Relaxed crystal structures

Pd8In2Po (P4/mmm), relaxed in r2SCAN:
{"group": "P4/mmm", "cell": {"a": 4.046, "c": 11.66}, "sites": [["Pd", "2e", 0, 0.5, 0.5], ["Pd", "2g", 0, 0, 0.332], ["Pd", "4i", 0, 0.5, 0.1647], ["In", "2h", 0.5, 0.5, 0.3336], ["Po", "1a", 0, 0, 0]]}

Pd7InPo2 (I4/mmm), relaxed in r2SCAN:
{"group": "I4/mmm", "cell": {"a": 4.161, "c": 21.063}, "sites": [["In", "2a", 0, 0, 0], ["Pd", "2b", 0, 0, 0.5], ["Pd", "8g", 0, 0.5, 0.0879], ["Pd", "4e", 0, 0, 0.1805], ["Po", "4e", 0, 0, 0.3166]]}

Pd6InPo2 (I4mm), relaxed in r2SCAN:
{"group": "I4mm", "cell": {"a": 4.125, "c": 20.797}, "sites": [["In", "2a", 0, 0, 0], ["Pd", "2a", 0, 0, 0.4996], ["Pd", "4b", 0, 0.5, 0.0904], ["Pd", "4b", 0, 0.5, 0.9082], ["Pd", "2a", 0, 0, 0.1898], ["Po", "2a", 0, 0, 0.685], ["Po", "2a", 0, 0, 0.3223]]}

Ni6InPo2 (I4mm), relaxed in r2SCAN:
{"group": "I4mm", "cell": {"a": 3.848, "c": 19.503}, "sites": [["In", "2a", 0, 0, 0], ["Ni", "2a", 0, 0, 0.5003], ["Ni", "4b", 0, 0.5, 0.0894], ["Ni", "4b", 0, 0.5, 0.9112], ["Ni", "2a", 0, 0, 0.1744], ["Po", "2a", 0, 0, 0.6863], ["Po", "2a", 0, 0, 0.3229]]}

Pd6InPo2 (P4mm), relaxed in r2SCAN:
{"group": "P4mm", "cell": {"a": 4.106, "c": 10.512}, "sites": [["In", "1a", 0, 0, 0], ["Pd", "1b", 0.5, 0.5, -0.0057], ["Pd", "2c", 0, 0.5, 0.1777], ["Pd", "2c", 0, 0.5, 0.8096], ["Pd", "1a", 0, 0, 0.3756], ["Po", "1b", 0.5, 0.5, 0.3664], ["Po", "1a", 0, 0, 0.6358]]}

Pd7InPo2 (P4mm), relaxed in r2SCAN:
{"group": "P4mm", "cell": {"a": 4.142, "c": 10.61}, "sites": [["In", "1a", 0, 0, 0], ["Pd", "1b", 0.5, 0.5, 0.9969], ["Pd", "2c", 0, 0.5, 0.1743], ["Pd", "2c", 0, 0.5, 0.8214], ["Pd", "1a", 0, 0, 0.3603], ["Po", "1b", 0.5, 0.5, 0.3647], ["Po", "1a", 0, 0, 0.6256], ["Pd", "1b", 0.5, 0.5, 0.6383]]}

Pt8In2Po (P4/mmm), relaxed in r2SCAN:
{"group": "P4/mmm", "cell": {"a": 4.008, "c": 12.094}, "sites": [["Pt", "2e", 0, 0.5, 0.5], ["Pt", "2g", 0, 0, 0.3342], ["Pt", "4i", 0, 0.5, 0.1685], ["In", "2h", 0.5, 0.5, 0.334], ["Po", "1a", 0, 0, 0]]}

Pd6InPo (P4/mmm), relaxed in r2SCAN:
{"group": "P4/mmm", "cell": {"a": 4.169, "c": 7.737}, "sites": [["In", "1a", 0, 0, 0], ["Pd", "1c", 0.5, 0.5, 0], ["Pd", "4i", 0, 0.5, 0.2383], ["Pd", "1b", 0, 0, 0.5], ["Po", "1d", 0.5, 0.5, 0.5]]}

ThInPo (P4/nmm), relaxed in r2SCAN:
{"group": "P4/nmm", "origin": 2, "cell": {"a": 4.417, "c": 9.622}, "sites": [["In", "2a", 0.75, 0.25, 0], ["Th", "2c", 0.25, 0.25, 0.2669], ["Po", "2c", 0.25, 0.25, 0.6272]]}

Th3In5Po2 (I4/mmm), relaxed in r2SCAN:
{"group": "I4/mmm", "cell": {"a": 4.535, "c": 28.497}, "sites": [["Th", "2a", 0, 0, 0], ["In", "2b", 0, 0, 0.5], ["In", "8g", 0, 0.5, 0.0866], ["Th", "4e", 0, 0, 0.1711], ["Po", "4e", 0, 0, 0.292]]}

ThInPo (I4/mmm), relaxed in r2SCAN:
{"group": "I4/mmm", "cell": {"a": 4.432, "c": 19.031}, "sites": [["In", "4c", 0, 0.5, 0], ["Th", "4e", 0, 0, 0.131], ["Po", "4e", 0, 0, 0.3135]]}

ThInPo (I4/mmm), relaxed in PBEsol:
{"group": "I4/mmm", "cell": {"a": 4.386, "c": 18.612}, "sites": [["In", "4c", 0, 0.5, 0], ["Th", "4e", 0, 0, 0.1319], ["Po", "4e", 0, 0, 0.3145]]}

Th3In2Po3 (P4/mmm), relaxed in r2SCAN:
{"group": "P4/mmm", "cell": {"a": 4.447, "c": 13.848}, "sites": [["In", "2f", 0, 0.5, 0], ["Th", "2g", 0, 0, 0.1741], ["Po", "2h", 0.5, 0.5, 0.2644], ["Po", "1b", 0, 0, 0.5], ["Th", "1d", 0.5, 0.5, 0.5]]}

ThInPo (P-3m1), relaxed in r2SCAN:
{"group": "P-3m1", "cell": {"a": 4.608, "c": 11.848}, "sites": [["In", "2d", "1/3", "2/3", 0.0389], ["Th", "2c", 0, 0, 0.1962], ["Po", "2d", "1/3", "2/3", 0.6481]]}

ThInPo (Pnma), relaxed in r2SCAN:
{"group": "Pnma", "cell": {"a": 8.158, "b": 4.534, "c": 10.293}, "sites": [["Th", "4c", 0.2733, 0.25, 0.1679], ["In", "4c", 0.9004, 0.25, 0.0135], ["Po", "4c", 0.418, 0.25, 0.8528]]}
